Relaxed structures: I41/a SrWO4(001) on I41/a SrMoO4(001)

1 cell of SrWO4(001) on 1 of SrMoO4(001), with [100] along [100]; the film is strained by −0.3% and −0.3% in the plane and −0.3% along its normal. The learned potential PET-MAD placed the film on the substrate, for up to three pairs of terminations. DFT then relaxed up to 6 Å on each side of the interface, with the rest of the substrate held and the rest of the film rigid, and the same atoms of each slab alone.

The interface (7 Mo, 56 O, 14 Sr and 7 W atoms), relaxed in r2SCAN+rVV10:
84
Lattice="5.3917 0 0 0 5.3917 0 0 0 53.76" pbc="T T F"
O 4.553 1.185 6.654
O 0.833 4.214 6.652
Mo 5.388 0.002 7.641
Sr 2.691 2.696 7.622
O 1.288 0.849 8.562
O 4.1 4.542 8.561
O 4.12 1.903 9.58
O 1.27 3.488 9.581
Sr 2.694 0 10.547
Mo 5.391 2.695 10.539
O 0.76 1.437 11.527
O 4.63 3.954 11.526
O 3.457 1.424 12.548
O 1.934 3.968 12.548
Sr 0 0 13.528
Mo 2.696 2.696 13.528
O 1.424 1.934 14.508
O 3.968 3.457 14.508
O 3.968 0.761 15.521
O 1.424 4.63 15.521
Mo 2.696 0 16.501
Sr 0 2.696 16.501
O 1.934 1.272 17.482
O 3.457 4.12 17.482
O 4.63 1.272 18.495
O 0.761 4.12 18.495
Mo 0 0 19.475
Sr 2.696 2.696 19.475
O 1.272 0.761 20.455
O 4.12 4.63 20.455
O 4.118 1.94 21.471
O 1.272 3.454 21.471
Mo 5.39 2.698 22.448
Sr 2.695 0.002 22.452
O 0.754 1.426 23.427
O 4.635 3.97 23.425
O 3.45 1.429 24.447
O 1.937 3.968 24.447
Sr 5.389 0.003 25.425
Mo 2.693 2.698 25.427
O 1.423 1.937 26.405
O 3.963 3.461 26.405
O 3.968 0.766 27.412
O 1.417 4.632 27.413
W 2.693 0.004 28.4
Sr 5.389 2.699 28.401
O 1.926 1.282 29.382
O 3.46 4.117 29.382
O 4.617 1.264 30.385
O 0.769 4.136 30.385
W 5.388 0.004 31.385
Sr 2.692 2.699 31.366
O 1.273 0.793 32.357
O 4.111 4.606 32.355
O 4.155 1.876 33.326
O 1.229 3.523 33.325
Sr 2.693 0.004 34.324
W 5.389 2.699 34.323
O 0.824 1.47 35.323
O 4.567 3.935 35.319
O 3.52 1.47 36.276
O 1.873 3.935 36.279
Sr 5.389 0.005 37.275
W 2.693 2.7 37.275
O 1.459 1.877 38.273
O 3.924 3.524 38.275
O 3.924 0.827 39.227
O 1.459 4.572 39.227
W 2.693 0.004 40.225
Sr 5.389 2.7 40.225
O 1.871 1.239 41.221
O 3.52 4.165 41.225
O 4.602 1.268 42.21
O 0.79 4.135 42.21
W 5.39 0.005 43.194
Sr 2.694 2.701 43.2
O 1.258 0.812 44.169
O 4.131 4.588 44.169
O 4.095 1.837 45.165
O 1.297 3.561 45.172
Sr 2.696 0.003 46.131
W 5.391 2.696 46.087
O 0.841 1.51 47.086
O 4.542 3.875 47.088

The strained slab of I41/a SrWO4(001) alone (28 O, 7 Sr and 7 W atoms), relaxed in r2SCAN+rVV10:
42
Lattice="5.3917 0 0 0 5.3917 0 0 0 33.6" pbc="T T F"
O 3.857 0.846 7.002
O 1.512 4.56 7.002
W 2.687 0.004 8.017
Sr 5.385 2.699 7.951
O 1.817 1.297 8.939
O 3.559 4.1 8.931
O 4.568 1.26 9.899
O 0.811 4.139 9.9
W 5.387 0.005 10.878
Sr 2.691 2.7 10.891
O 1.25 0.796 11.871
O 4.131 4.605 11.869
O 4.154 1.877 12.852
O 1.228 3.524 12.851
Sr 2.693 0.005 13.85
W 5.388 2.7 13.85
O 0.824 1.47 14.849
O 4.567 3.936 14.845
O 3.52 1.471 15.802
O 1.872 3.936 15.805
Sr 5.389 0.006 16.801
W 2.693 2.701 16.802
O 1.459 1.878 17.799
O 3.924 3.525 17.801
O 3.924 0.828 18.753
O 1.458 4.573 18.753
W 2.692 0.004 19.751
Sr 5.389 2.701 19.752
O 1.871 1.24 20.747
O 3.519 4.166 20.751
O 4.601 1.269 21.736
O 0.789 4.136 21.736
W 5.39 0.006 22.72
Sr 2.693 2.702 22.725
O 1.258 0.813 23.695
O 4.13 4.588 23.695
O 4.094 1.838 24.691
O 1.296 3.562 24.698
W 5.39 2.697 25.613
Sr 2.695 0.004 25.657
O 0.841 1.511 26.612
O 4.542 3.876 26.614
